Relaxed point defects in HfNi (Pnma)

Each is one defect in a periodic cell, named by the atoms that it adds and removes. Nearby atoms may have rearranged, and its site needn't be the most stable one. Unless it was free, the lattice is the bulk crystal's, which may come from another functional.

One Hf vacancy (Hf31Ni32), relaxed in r2SCAN:
63
Lattice="0 8.1696 -5.1481 0 -16.3392 0 -12.1654 0 0" pbc="T T T"
Hf -8.74 -0.948 -4.965
Hf -8.74 2.991 -4.965
Ni -10.339 -7.148 -4.929
Hf -8.663 -5.128 -4.939
Ni -10.365 -3.077 -4.912
Ni -10.643 1.021 -4.904
Ni -10.365 5.119 -4.912
Hf -8.663 7.17 -4.939
Hf -5.609 -9.255 -3.854
Hf -11.741 -9.127 -3.868
Ni -7.292 -7.148 -3.853
Hf -11.741 -5.17 -3.868
Hf -5.609 -5.041 -3.854
Ni -7.442 -3.062 -3.905
Hf -5.666 -1.086 -3.856
Ni -1.065 1.021 -3.916
Hf -5.666 3.128 -3.856
Ni -7.442 5.104 -3.905
Ni -1.344 -3.101 -3.796
Hf -11.714 -1.143 -3.796
Ni -7.291 1.021 -3.835
Hf -11.714 3.185 -3.796
Ni -1.344 5.144 -3.796
Ni -4.146 -11.212 -2.775
Ni -4.35 -7.148 -2.827
Ni -4.146 -3.085 -2.775
Hf -2.6 -0.935 -2.804
Ni -4.384 1.021 -2.816
Hf -2.6 2.977 -2.804
Hf -2.508 -8.995 -2.72
Hf -2.508 -5.302 -2.72
Ni -7.923 -1.04 -2.375
Hf -9.595 1.021 -2.443
Ni -7.923 3.082 -2.375
Hf -9.582 -11.121 -2.329
Ni -7.832 -9.16 -2.342
Hf -9.63 -7.148 -2.32
Ni -7.832 -5.137 -2.342
Hf -9.582 -3.176 -2.329
Ni -0.62 -7.148 -1.366
Ni -10.844 -13.267 -1.292
Ni -4.784 -13.258 -1.274
Hf -0.45 -11.276 -1.256
Hf -6.507 -11.231 -1.308
Ni -4.762 -9.183 -1.282
Ni -4.762 -5.114 -1.282
Hf -6.507 -3.066 -1.308
Hf -0.45 -3.021 -1.256
Ni -10.844 -1.03 -1.292
Ni -4.784 -1.039 -1.274
Hf -6.536 1.021 -1.277
Hf -0.41 1.021 -1.287
Ni -11.151 -9.139 -1.249
Hf -6.484 -7.148 -1.245
Ni -11.151 -5.158 -1.249
Hf -3.485 -15.318 -0.209
Ni -1.8 -13.318 -0.189
Hf -3.448 -11.188 -0.197
Ni -1.638 -9.159 -0.22
Hf -3.386 -7.148 -0.206
Ni -1.638 -5.138 -0.22
Hf -3.448 -3.109 -0.197
Ni -1.8 -0.979 -0.189

One Ni vacancy (Hf32Ni31), relaxed in r2SCAN:
63
Lattice="0 8.1696 -5.1481 0 -16.3392 0 -12.1654 0 0" pbc="T T T"
Hf -8.678 -5.091 -4.956
Hf -8.685 -1.032 -4.956
Hf -8.685 3.075 -4.956
Hf -8.678 7.133 -4.956
Ni -10.355 -7.148 -4.947
Ni -10.399 -3.064 -4.94
Ni -10.37 1.021 -4.946
Ni -10.399 5.106 -4.94
Hf -11.722 -9.192 -3.901
Hf -5.647 -9.194 -3.857
Ni -7.356 -7.148 -3.888
Hf -11.722 -5.105 -3.901
Hf -5.647 -5.103 -3.857
Ni -7.352 -3.06 -3.88
Hf -11.729 -1.021 -3.854
Ni -7.377 1.021 -3.876
Hf -11.729 3.063 -3.854
Ni -7.352 5.102 -3.88
Ni -1.284 -3.066 -3.849
Hf -5.648 -1.014 -3.846
Ni -1.268 1.021 -3.824
Hf -5.648 3.056 -3.846
Ni -1.284 5.108 -3.849
Ni -4.267 -11.228 -2.781
Hf -2.627 -9.157 -2.777
Ni -4.327 -7.148 -2.796
Hf -2.627 -5.14 -2.777
Ni -4.267 -3.069 -2.781
Hf -2.587 -1.013 -2.76
Ni -4.272 1.021 -2.769
Hf -2.587 3.055 -2.76
Hf -9.571 -11.224 -2.384
Ni -7.871 -9.194 -2.367
Hf -9.572 -7.148 -2.39
Ni -7.871 -5.103 -2.367
Hf -9.571 -3.073 -2.384
Ni -7.879 -1.024 -2.366
Hf -9.578 1.021 -2.38
Ni -7.879 3.066 -2.366
Ni -10.895 -13.272 -1.306
Ni -4.783 -13.278 -1.26
Hf -6.512 -11.235 -1.293
Hf -0.439 -11.2 -1.298
Ni -10.908 -9.184 -1.321
Ni -4.817 -9.19 -1.272
Hf -6.538 -7.148 -1.277
Ni -10.908 -5.113 -1.321
Ni -4.817 -5.107 -1.272
Hf -6.512 -3.061 -1.293
Hf -0.439 -3.097 -1.298
Ni -10.895 -1.024 -1.306
Ni -4.783 -1.019 -1.26
Hf -6.511 1.021 -1.29
Hf -0.41 -7.148 -1.218
Hf -0.437 1.021 -1.238
Hf -3.449 -15.318 -0.171
Ni -1.779 -13.272 -0.194
Hf -3.49 -11.212 -0.184
Ni -1.793 -9.178 -0.219
Hf -3.487 -7.148 -0.206
Ni -1.793 -5.118 -0.219
Hf -3.49 -3.085 -0.184
Ni -1.779 -1.025 -0.194
